Relaxed crystal structures

ZnS (F-43m), relaxed in r2SCANh:
{"group": "F-43m", "cell": {"a": 5.391}, "sites": [["Zn", "4a", 0, 0, 0], ["S", "4c", 0.25, 0.25, 0.25]]}

ZnO (F-43m), relaxed in r2SCANh:
{"group": "F-43m", "cell": {"a": 4.544}, "sites": [["Zn", "4a", 0, 0, 0], ["O", "4c", 0.25, 0.25, 0.25]]}

ZnTe (F-43m), relaxed in r2SCANh:
{"group": "F-43m", "cell": {"a": 6.115}, "sites": [["Zn", "4a", 0, 0, 0], ["Te", "4c", 0.25, 0.25, 0.25]]}

MgZn3S4 (P-43m), relaxed in r2SCANh:
{"group": "P-43m", "cell": {"a": 5.458}, "sites": [["Mg", "1a", 0, 0, 0], ["Zn", "3c", 0, 0.5, 0.5], ["S", "4e", 0.2562, 0.2562, 0.2562]]}

MgZn3O4 (Pm-3m), relaxed in r2SCANh:
{"group": "Pm-3m", "cell": {"a": 4.242}, "sites": [["Mg", "1a", 0, 0, 0], ["Zn", "3c", 0, 0.5, 0.5], ["O", "1b", 0.5, 0.5, 0.5], ["O", "3d", 0.5, 0, 0]]}

BaZnO2 (Fd-3m), relaxed in r2SCANh:
{"group": "Fd-3m", "origin": 2, "cell": {"a": 8.52}, "sites": [["Zn", "8a", 0.125, 0.125, 0.125], ["Ba", "8b", 0.375, 0.375, 0.375], ["O", "16c", 0, 0, 0]]}

CaZn3S4 (P-43m), relaxed in r2SCANh:
{"group": "P-43m", "cell": {"a": 5.614}, "sites": [["Ca", "1a", 0, 0, 0], ["Zn", "3c", 0, 0.5, 0.5], ["S", "4e", 0.2707, 0.2707, 0.2707]]}

ZnS (Pm-3n), relaxed in r2SCANh:
{"group": "Pm-3n", "cell": {"a": 6.639}, "sites": [["Zn", "6c", 0.25, 0, 0.5], ["S", "6d", 0.25, 0.5, 0]]}

ZnO (Pm-3n), relaxed in r2SCANh:
{"group": "Pm-3n", "cell": {"a": 5.57}, "sites": [["Zn", "6c", 0.25, 0, 0.5], ["O", "6d", 0.25, 0.5, 0]]}

MgZn3S4 (I-42m), relaxed in r2SCANh:
{"group": "I-42m", "cell": {"a": 5.459, "c": 10.91}, "sites": [["Mg", "2a", 0, 0, 0], ["Zn", "2b", 0, 0, 0.5], ["Zn", "4d", 0, 0.5, 0.25], ["S", "8i", 0.2577, 0.2577, 0.1282]]}

MgZn3S4 (P3m1), relaxed in r2SCANh:
{"group": "P3m1", "cell": {"a": 3.804, "c": 12.485}, "sites": [["S", "1a", 0, 0, 0], ["Mg", "1b", "1/3", "2/3", 0.1625], ["S", "1c", "2/3", "1/3", 0.2421], ["Zn", "1c", "2/3", "1/3", 0.4265], ["S", "1a", 0, 0, 0.4918], ["Zn", "1a", 0, 0, 0.6767], ["S", "1c", "2/3", "1/3", 0.7421], ["Zn", "1c", "2/3", "1/3", 0.9262]]}
